Relaxed surfaces of Dy5Pb3N (P63/mcm)

Miller indices refer to the conventional cell with roughly a = 9.0 Å, c = 6.5 Å. A slab's termination, or an adsorbate's site, needn't be the most stable one. Unless it was free, the lattice is the bulk crystal's, which may come from another functional.

A (11-22) slab (30 Dy, 6 N and 18 Pb atoms), relaxed in RPBE with the first 18 atoms held:
54
Lattice="11.2244 0 0 0 15.7798 0 0 0 22.2791" pbc="T T F"
Pb 4.062 7.89 10.331
Dy 9.618 6.222 10.372
Dy 9.618 9.558 10.372
Dy 3.224 0 10.934
Pb 3.301 3.172 10.879
Pb 3.301 12.608 10.879
N 5.745 0 11.14
Dy 0.132 2.63 11.14
Dy 5.745 5.26 11.14
N 0.132 7.89 11.14
Dy 5.745 10.52 11.14
Dy 0.132 13.15 11.14
Dy 8.265 0 11.345
Pb 8.188 3.172 11.4
Pb 8.188 12.608 11.4
Dy 1.871 6.222 11.907
Pb 7.427 7.89 11.948
Dy 1.871 9.558 11.907
Pb 7.929 0 7.722
Pb 6.692 4.739 8
Pb 6.692 11.041 8
Dy 2.342 1.71 8.134
Dy 2.342 14.069 8.134
Dy 9.173 2.827 8.293
Dy 9.173 12.953 8.293
Dy 3.66 5.333 8.43
Dy 7.305 7.89 8.417
Dy 3.66 10.446 8.43
Pb 0.61 4.65 8.484
Pb 0.61 11.13 8.484
N 3.783 0 8.628
Dy 0.56 7.89 8.812
N 9.464 7.89 8.878
Pb 11.059 0 9.055
Dy 5.704 1.651 9.333
Dy 5.704 14.129 9.333
Dy 5.785 1.651 12.946
Dy 5.785 14.129 12.946
Pb 0.43 0 13.224
N 2.025 7.89 13.401
Dy 10.929 7.89 13.467
N 7.706 0 13.651
Pb 10.879 4.65 13.795
Dy 7.829 5.333 13.849
Dy 7.829 10.446 13.849
Pb 10.879 11.13 13.795
Dy 4.184 7.89 13.862
Dy 2.316 2.827 13.986
Dy 2.316 12.953 13.986
Dy 9.147 1.71 14.145
Dy 9.147 14.069 14.145
Pb 4.797 4.739 14.279
Pb 4.797 11.041 14.279
Pb 3.56 0 14.557

A (11-22) slab with N added as an adsorbate (30 Dy, 7 N and 18 Pb atoms), relaxed in RPBE with the first 30 atoms held:
55
Lattice="11.2244 0 0 0 15.7798 0 0 0 22.2791" pbc="T T F"
Pb 7.929 0 6.472
Pb 6.692 4.739 6.75
Pb 6.692 11.041 6.75
Dy 2.342 1.71 6.884
Dy 2.342 14.069 6.884
Dy 9.173 2.827 7.043
Dy 9.173 12.953 7.043
Pb 0.61 4.65 7.234
Dy 3.66 5.333 7.18
Dy 7.305 7.89 7.167
Dy 3.66 10.446 7.18
Pb 0.61 11.13 7.234
N 3.783 0 7.378
Dy 0.56 7.89 7.562
N 9.464 7.89 7.628
Pb 11.059 0 7.805
Dy 5.704 1.651 8.083
Dy 5.704 14.129 8.083
Dy 9.618 6.222 9.122
Pb 4.062 7.89 9.081
Dy 9.618 9.558 9.122
Pb 3.301 3.172 9.629
Pb 3.301 12.608 9.629
Dy 3.224 0 9.684
N 5.745 0 9.89
Dy 0.132 2.63 9.89
Dy 5.745 5.26 9.89
N 0.132 7.89 9.89
Dy 5.745 10.52 9.89
Dy 0.132 13.15 9.89
Dy 8.21 15.748 9.884
Pb 8.168 3.201 10.035
Pb 8.204 12.564 10.018
Dy 1.836 6.117 10.496
Dy 1.888 9.669 10.556
Pb 7.508 7.952 11.026
Dy 5.871 1.499 11.671
Pb 0.573 0.032 11.964
N 2.031 7.829 12.001
Dy 5.9 13.844 11.973
N 7.799 0.181 12.244
Dy 11.008 7.897 12.18
Pb 10.839 11.127 12.412
Pb 10.941 4.651 12.512
Dy 4.136 7.785 12.535
Dy 7.896 5.306 12.572
Dy 9.254 1.772 12.748
Dy 2.389 2.859 12.736
Dy 2.212 12.982 12.75
Pb 4.434 10.872 12.83
Dy 7.635 10.865 12.922
Dy 9.113 14.1 12.921
Pb 4.905 4.642 13.036
N 7.411 12.915 13.292
Pb 3.513 0.008 13.387

A (11-22) slab (30 Dy, 6 N and 18 Pb atoms), relaxed in RPBE with the first 30 atoms held:
54
Lattice="11.2244 0 0 0 15.7798 0 0 0 22.2791" pbc="T T F"
Pb 7.929 0 6.472
Pb 6.692 4.739 6.75
Pb 6.692 11.041 6.75
Dy 2.342 1.71 6.884
Dy 2.342 14.069 6.884
Dy 9.173 2.827 7.043
Dy 9.173 12.953 7.043
Pb 0.61 4.65 7.234
Dy 3.66 5.333 7.18
Dy 7.305 7.89 7.167
Dy 3.66 10.446 7.18
Pb 0.61 11.13 7.234
N 3.783 0 7.378
Dy 0.56 7.89 7.562
N 9.464 7.89 7.628
Pb 11.059 0 7.805
Dy 5.704 1.651 8.083
Dy 5.704 14.129 8.083
Dy 9.618 6.222 9.122
Pb 4.062 7.89 9.081
Dy 9.618 9.558 9.122
Pb 3.301 3.172 9.629
Pb 3.301 12.608 9.629
Dy 3.224 0 9.684
N 5.745 0 9.89
Dy 0.132 2.63 9.89
Dy 5.745 5.26 9.89
N 0.132 7.89 9.89
Dy 5.745 10.52 9.89
Dy 0.132 13.15 9.89
Dy 8.27 -0.001 9.838
Pb 8.174 3.193 10.056
Pb 8.175 12.586 10.059
Dy 1.877 6.107 10.526
Dy 1.876 9.671 10.526
Pb 7.53 7.89 11.034
Dy 5.835 1.638 11.663
Dy 5.834 14.139 11.663
Pb 0.508 0 11.969
N 2.071 7.89 12
Dy 11.04 7.89 12.184
N 7.743 0.002 12.27
Pb 10.913 4.639 12.502
Dy 4.173 7.889 12.537
Pb 10.911 11.138 12.499
Dy 7.85 5.221 12.626
Dy 7.85 10.555 12.628
Dy 2.327 2.811 12.731
Dy 2.326 12.966 12.73
Dy 9.174 1.694 12.769
Dy 9.173 14.091 12.772
Pb 4.795 4.718 12.998
Pb 4.794 11.061 12.998
Pb 3.609 0 13.296

A (11-22) slab with C added as an adsorbate (1 C, 30 Dy, 6 N and 18 Pb atoms), relaxed in RPBE with the first 30 atoms held:
55
Lattice="11.2244 0 0 0 15.7798 0 0 0 22.2791" pbc="T T F"
Pb 7.929 0 6.472
Pb 6.692 4.739 6.75
Pb 6.692 11.041 6.75
Dy 2.342 1.71 6.884
Dy 2.342 14.069 6.884
Dy 9.173 2.827 7.043
Dy 9.173 12.953 7.043
Pb 0.61 4.65 7.234
Dy 3.66 5.333 7.18
Dy 7.305 7.89 7.167
Dy 3.66 10.446 7.18
Pb 0.61 11.13 7.234
N 3.783 0 7.378
Dy 0.56 7.89 7.562
N 9.464 7.89 7.628
Pb 11.059 0 7.805
Dy 5.704 1.651 8.083
Dy 5.704 14.129 8.083
Dy 9.618 6.222 9.122
Pb 4.062 7.89 9.081
Dy 9.618 9.558 9.122
Pb 3.301 3.172 9.629
Pb 3.301 12.608 9.629
Dy 3.224 0 9.684
N 5.745 0 9.89
Dy 0.132 2.63 9.89
Dy 5.745 5.26 9.89
N 0.132 7.89 9.89
Dy 5.745 10.52 9.89
Dy 0.132 13.15 9.89
Dy 8.231 15.742 9.881
Pb 8.196 12.556 10.023
Pb 8.174 3.185 10.052
Dy 1.89 6.106 10.538
Dy 1.842 9.659 10.469
Pb 7.494 7.875 10.954
Dy 5.842 1.596 11.663
Dy 5.772 14.056 11.73
N 2.11 7.931 11.98
Pb 0.456 15.729 12.007
Dy 11.071 7.893 12.19
N 7.675 0.09 12.261
Pb 10.914 4.653 12.505
Dy 4.23 7.935 12.483
Pb 10.973 11.127 12.48
Dy 7.86 5.245 12.599
Dy 2.328 2.874 12.74
Dy 7.923 10.501 12.725
Dy 2.304 12.979 12.727
Dy 9.179 1.66 12.772
Dy 8.844 13.935 12.944
Pb 4.791 4.775 12.999
C 7.038 12.557 13.088
Pb 3.484 0.034 13.309
Pb 4.925 11.22 13.354

A (11-22) slab with C added as an adsorbate (1 C, 30 Dy, 6 N and 18 Pb atoms), relaxed in RPBE with the first 30 atoms held:
55
Lattice="11.2244 0 0 0 15.7798 0 0 0 22.2791" pbc="T T F"
Pb 7.929 0 6.472
Pb 6.692 4.739 6.75
Pb 6.692 11.041 6.75
Dy 2.342 1.71 6.884
Dy 2.342 14.069 6.884
Dy 9.173 2.827 7.043
Dy 9.173 12.953 7.043
Pb 0.61 4.65 7.234
Dy 3.66 5.333 7.18
Dy 7.305 7.89 7.167
Dy 3.66 10.446 7.18
Pb 0.61 11.13 7.234
N 3.783 0 7.378
Dy 0.56 7.89 7.562
N 9.464 7.89 7.628
Pb 11.059 0 7.805
Dy 5.704 1.651 8.083
Dy 5.704 14.129 8.083
Dy 9.618 6.222 9.122
Pb 4.062 7.89 9.081
Dy 9.618 9.558 9.122
Pb 3.301 3.172 9.629
Pb 3.301 12.608 9.629
Dy 3.224 0 9.684
N 5.745 0 9.89
Dy 0.132 2.63 9.89
Dy 5.745 5.26 9.89
N 0.132 7.89 9.89
Dy 5.745 10.52 9.89
Dy 0.132 13.15 9.89
Dy 8.218 0.014 9.897
Pb 8.126 3.181 10.09
Pb 8.185 12.593 10.061
Dy 1.854 6.132 10.531
Dy 1.886 9.712 10.542
Pb 7.516 7.908 11.021
Dy 5.748 14.102 11.641
Pb 0.386 0.066 11.846
Dy 5.603 1.435 11.791
N 2.066 7.916 12.008
Dy 11.034 7.928 12.187
N 7.688 0.002 12.34
C 3.947 15.442 12.31
Pb 10.886 4.661 12.512
Dy 4.168 7.905 12.538
Pb 10.948 11.214 12.494
Dy 7.842 5.272 12.619
Dy 7.873 10.574 12.616
Dy 2.296 2.856 12.687
Dy 2.523 13.451 12.695
Dy 9.075 1.719 12.804
Dy 9.125 14.106 12.824
Pb 4.801 4.695 13.017
Pb 4.773 11.103 12.977
Pb 2.777 0.229 14.369

A (11-22) slab with O added as an adsorbate (30 Dy, 6 N, 1 O and 18 Pb atoms), relaxed in RPBE with the first 30 atoms held:
55
Lattice="11.2244 0 0 0 15.7798 0 0 0 22.2791" pbc="T T F"
Pb 7.929 0 6.472
Pb 6.692 4.739 6.75
Pb 6.692 11.041 6.75
Dy 2.342 1.71 6.884
Dy 2.342 14.069 6.884
Dy 9.173 2.827 7.043
Dy 9.173 12.953 7.043
Pb 0.61 4.65 7.234
Dy 3.66 5.333 7.18
Dy 7.305 7.89 7.167
Dy 3.66 10.446 7.18
Pb 0.61 11.13 7.234
N 3.783 0 7.378
Dy 0.56 7.89 7.562
N 9.464 7.89 7.628
Pb 11.059 0 7.805
Dy 5.704 1.651 8.083
Dy 5.704 14.129 8.083
Dy 9.618 6.222 9.122
Pb 4.062 7.89 9.081
Dy 9.618 9.558 9.122
Pb 3.301 3.172 9.629
Pb 3.301 12.608 9.629
Dy 3.224 0 9.684
N 5.745 0 9.89
Dy 0.132 2.63 9.89
Dy 5.745 5.26 9.89
N 0.132 7.89 9.89
Dy 5.745 10.52 9.89
Dy 0.132 13.15 9.89
Dy 8.238 15.771 9.851
Pb 8.172 3.21 10.038
Pb 8.192 12.595 9.983
Dy 1.842 6.12 10.503
Dy 1.892 9.676 10.565
Pb 7.521 7.962 11.053
Dy 5.862 1.546 11.654
Dy 5.923 13.955 11.866
Pb 0.554 0.036 11.972
N 2.035 7.84 12.007
N 7.776 0.124 12.236
Dy 11.006 7.898 12.18
Pb 10.846 11.129 12.441
Pb 10.934 4.644 12.511
Dy 4.145 7.8 12.535
Dy 7.885 5.294 12.583
Dy 9.225 1.758 12.742
Dy 2.376 2.834 12.734
Dy 2.224 12.997 12.748
Pb 4.474 10.902 12.835
Dy 7.647 10.891 12.818
Dy 9.141 14.111 12.839
Pb 4.882 4.651 13.027
Pb 3.573 -0.001 13.339
O 7.427 12.946 13.288

A (11-22) slab (40 Dy, 8 N and 24 Pb atoms), relaxed in r2SCAN+rVV10:
72
Lattice="10.9886 0 0 0 15.4069 0 0 0 24.7607" pbc="T T F"
Pb 7.738 0 7.8
Pb 6.526 4.607 7.905
Pb 6.526 10.8 7.905
Dy 2.33 1.664 8.23
Dy 8.961 2.798 8.246
Dy 8.961 12.609 8.246
Dy 2.33 13.743 8.23
Dy 3.553 5.13 8.326
Dy 3.553 10.277 8.326
Dy 7.217 7.703 8.426
Pb 0.585 4.538 8.525
Pb 0.585 10.869 8.525
N 3.747 0 8.802
Dy 0.503 7.703 8.801
Pb 10.764 0 8.901
N 9.292 7.703 9.012
Dy 5.592 1.626 9.391
Dy 5.592 13.781 9.391
Pb 3.926 7.703 9.948
Dy 9.464 5.985 10.494
Dy 9.464 9.422 10.494
Pb 3.27 3.121 10.914
Dy 5.706 5.155 10.902
Dy 5.706 10.252 10.902
Pb 3.27 12.285 10.914
Dy 0.153 2.524 10.986
Dy 0.153 12.883 10.986
N 0.248 7.703 11.128
Dy 3.289 0 11.169
N 5.678 0 11.217
Dy 8.157 0 11.236
Pb 8.04 3.098 11.314
Pb 8.04 12.309 11.314
Dy 1.874 6.048 11.757
Dy 1.874 9.359 11.757
Pb 7.297 7.703 11.926
Pb 0.467 0 12.835
Dy 5.89 1.656 13.004
Dy 5.89 13.751 13.004
Pb 10.712 4.605 13.447
Pb 10.712 10.802 13.447
N 2.086 7.703 13.544
Dy 10.595 7.703 13.524
N 7.516 0 13.633
Dy 4.475 7.703 13.591
Pb 4.494 4.582 13.847
Dy 7.611 5.179 13.774
Dy 7.611 10.228 13.774
Pb 4.494 10.825 13.847
Dy 2.057 2.549 13.858
Dy 2.057 12.858 13.858
Dy 9.288 1.719 14.267
Dy 9.288 13.688 14.267
Pb 3.838 0 14.813
Dy 2.172 6.078 15.369
Dy 2.172 9.329 15.369
N 9.461 0 15.749
Pb 7.988 7.703 15.86
Dy 7.261 0 15.96
N 4.017 7.703 15.958
Pb 7.179 3.166 16.236
Pb 7.179 12.241 16.236
Dy 0.547 0 16.335
Dy 4.21 2.573 16.435
Dy 4.21 12.834 16.435
Dy 9.792 4.905 16.515
Dy 5.434 6.039 16.53
Dy 5.434 9.368 16.53
Dy 9.792 10.502 16.515
Pb 1.238 3.096 16.855
Pb 1.238 12.311 16.855
Pb 0.026 7.703 16.961

A (0001) slab (40 Dy, 8 N and 24 Pb atoms), relaxed in r2SCAN+rVV10:
72
Lattice="8.8952 0 0 0 15.4069 0 0 0 28.2435" pbc="T T F"
Dy 8.787 5.055 7.548
Dy 8.787 10.352 7.548
N 4.428 7.703 8.412
Pb 0.758 7.703 8.764
Pb 1.699 3.068 8.95
Pb 1.699 12.339 8.95
Pb 6.29 4.58 9.107
Pb 6.29 10.827 9.107
Pb 5.34 0 9.262
Dy 3.499 6.075 9.378
Dy 6.307 7.703 9.441
Dy 3.499 9.332 9.378
Dy 2.01 0 9.6
Dy 7.859 1.737 9.651
Dy 7.859 13.67 9.651
Dy 4.387 2.658 10.527
Dy 4.387 12.749 10.527
N 0.022 0 10.833
Dy 0.053 5.231 10.806
Dy 0.053 10.175 10.806
N 4.444 7.703 11.193
Pb 3.604 0 12.401
Pb 7.092 3.131 12.466
Pb 2.653 4.601 12.466
Pb 8.051 7.703 12.531
Pb 2.653 10.806 12.466
Pb 7.092 12.276 12.466
Dy 6.925 0 12.572
Dy 0.952 1.672 12.566
Dy 5.418 6.051 12.575
Dy 2.607 7.703 12.633
Dy 5.418 9.356 12.575
Dy 0.952 13.735 12.566
N 8.89 0 14.012
Dy 4.438 2.577 14.054
Dy 4.438 12.83 14.054
Dy 0.009 5.127 14.19
N 4.453 7.703 14.232
Dy 0.009 10.28 14.19
Dy 1.84 0 15.61
Pb 5.292 0 15.712
Dy 7.925 1.652 15.668
Dy 3.495 6.032 15.677
Dy 6.418 7.703 15.672
Dy 3.495 9.375 15.677
Dy 7.925 13.755 15.668
Pb 1.795 3.103 15.777
Pb 6.251 4.573 15.777
Pb 0.844 7.703 15.843
Pb 6.251 10.834 15.777
Pb 1.795 12.304 15.777
N 0.003 0 17.05
Dy 4.394 2.472 17.438
N 4.425 7.703 17.41
Dy 4.394 12.935 17.438
Dy 0.061 5.045 17.717
Dy 0.061 10.362 17.717
Dy 5.483 5.966 18.592
Dy 2.437 7.703 18.643
Dy 5.483 9.441 18.592
Dy 7.036 0 18.803
Dy 0.948 1.628 18.866
Dy 0.948 13.779 18.866
Pb 8.003 7.703 18.981
Pb 7.053 3.124 19.137
Pb 7.053 12.283 19.137
Pb 2.748 4.636 19.293
Pb 2.748 10.771 19.293
Pb 3.69 0 19.48
N 0.02 0 19.831
Dy 4.555 2.648 20.695
Dy 4.555 12.759 20.695

A (10-11) slab (30 Dy, 6 N and 18 Pb atoms), relaxed in r2SCAN+rVV10 with the first 21 atoms held:
54
Lattice="8.8952 0 0 4.4476 10.0483 0 0 0 29.6102" pbc="T T F"
Dy 4.448 2.174 11.975
Pb 7.108 9.623 12.048
Dy 7.948 3.92 12.616
N 8.895 6.214 12.799
Dy 9.843 8.507 12.982
Dy 8.895 0.205 13.624
Pb 1.788 2.805 13.551
Pb 3.575 7.249 14.036
Dy 7 7.249 14.036
Dy 4.448 4.245 14.448
Pb 6.235 1.646 14.521
Dy 9.843 5.991 15.089
N 8.895 8.285 15.272
Dy 3.5 0.53 15.455
Pb 7.108 4.876 16.024
Dy 8.895 2.277 16.097
Pb 5.32 9.321 16.509
Dy 10.79 9.321 16.509
Dy 4.448 6.316 16.921
Pb 2.66 3.717 16.994
Dy 7.948 8.063 17.562
Dy 8.126 0.169 8.002
N 8.645 2.25 8.338
Dy 9.696 4.253 8.308
Pb 6.2 8.522 8.417
Dy 4.509 5.901 8.531
Pb 3.627 2.939 8.906
Pb 10.749 7.417 9.192
Dy 8.786 9.895 9.317
Dy 6.903 3.197 9.381
Dy 1.015 1.809 10.311
N 8.883 4.26 10.416
Dy 7.934 6.501 10.577
Dy 4.447 8.142 11.046
Pb 7.043 0.645 11.079
Pb 5.301 5.18 11.559
Dy 10.803 5.237 11.596
N 4.448 0.272 17.649
Dy 5.453 2.555 17.746
Pb 10.688 6.966 18.546
Dy 8.863 4.42 18.742
Dy 2.499 1.242 18.834
Pb 8.09 1.37 18.946
Dy 4.258 8.416 19.675
Pb 6.205 5.852 19.758
Dy 5.312 0.067 19.853
N 4.629 2.357 19.962
Dy 3.463 4.318 20.115
Pb 7.096 8.86 20.938
Dy 6.43 2.98 21.143
Dy 9.362 6.865 21.381
Pb 9.766 3.775 21.725
Dy 0.433 0.819 21.928
Pb 11.385 9.126 22.35

A (10-12) slab (40 Dy, 8 N and 24 Pb atoms), relaxed in r2SCAN+rVV10:
72
Lattice="8.8952 0 0 0 16.7032 0 0 0 27.2421" pbc="T T F"
Pb 5.162 0.622 7.718
Dy 4.718 3.615 7.898
Dy 1.954 0.658 8.091
Dy 8.774 11.759 8.127
Pb 2.699 5.848 8.465
Pb 1.628 14.274 8.481
Dy 7.848 15.966 8.71
Dy 5.196 7.761 8.755
N 0.168 1.113 9.35
Pb 7.119 4.8 9.34
Pb 6.302 12.967 9.298
Dy 0.184 7.129 9.771
N 4.569 9.544 9.753
Dy 4.337 15.225 9.852
Dy 0.928 3.36 10.077
Dy 3.597 11.542 10.09
Pb 3.709 1.742 10.462
Pb 0.838 10.109 10.495
Dy 6.982 1.916 10.643
Dy 6.418 10.251 10.906
Dy 4.364 4.812 11.017
Dy 0.078 13.158 11.103
Dy 0.974 0.318 11.433
Dy 3.502 8.688 11.563
Pb 6.309 7.244 11.806
Pb 7.092 15.663 11.798
N 0.035 2.494 12.091
Pb 1.772 5.956 12.331
N 4.453 10.89 12.307
Pb 2.661 14.296 12.421
Dy 7.911 4.618 12.864
Dy 4.493 0.085 13.048
Dy 5.423 12.984 13.02
Dy 8.884 8.449 13.081
Dy 1.855 3.117 13.586
Pb 5.287 3.107 13.563
Dy 2.593 11.465 13.656
Pb 8.055 11.475 13.679
Dy 7.919 1.598 14.222
Dy 4.459 6.132 14.161
Dy 8.849 14.497 14.194
Dy 5.431 9.963 14.378
Pb 1.787 0.286 14.821
N 8.89 3.692 14.935
Pb 2.675 8.626 14.911
N 4.413 12.087 15.151
Pb 7.033 7.337 15.436
Pb 6.251 15.622 15.444
Dy 0.945 5.894 15.679
Dy 3.473 14.264 15.809
Dy 4.37 1.423 16.139
Dy 0.083 9.769 16.225
Dy 6.925 4.331 16.336
Dy 6.361 12.666 16.599
Pb 3.609 4.472 16.747
Pb 0.738 12.84 16.78
Dy 0.851 3.04 17.152
Dy 3.52 11.222 17.165
Dy 0.111 16.06 17.39
N 8.774 5.038 17.489
Dy 4.263 7.453 17.471
Pb 7.041 1.614 17.944
Pb 6.224 9.782 17.902
N 4.28 13.468 17.892
Dy 8.146 6.82 18.487
Dy 5.495 15.319 18.532
Pb 2.82 0.308 18.761
Pb 1.748 8.733 18.777
Dy 4.569 2.823 19.115
Dy 2.493 13.924 19.151
Dy 8.625 10.966 19.344
Pb 8.181 13.959 19.524
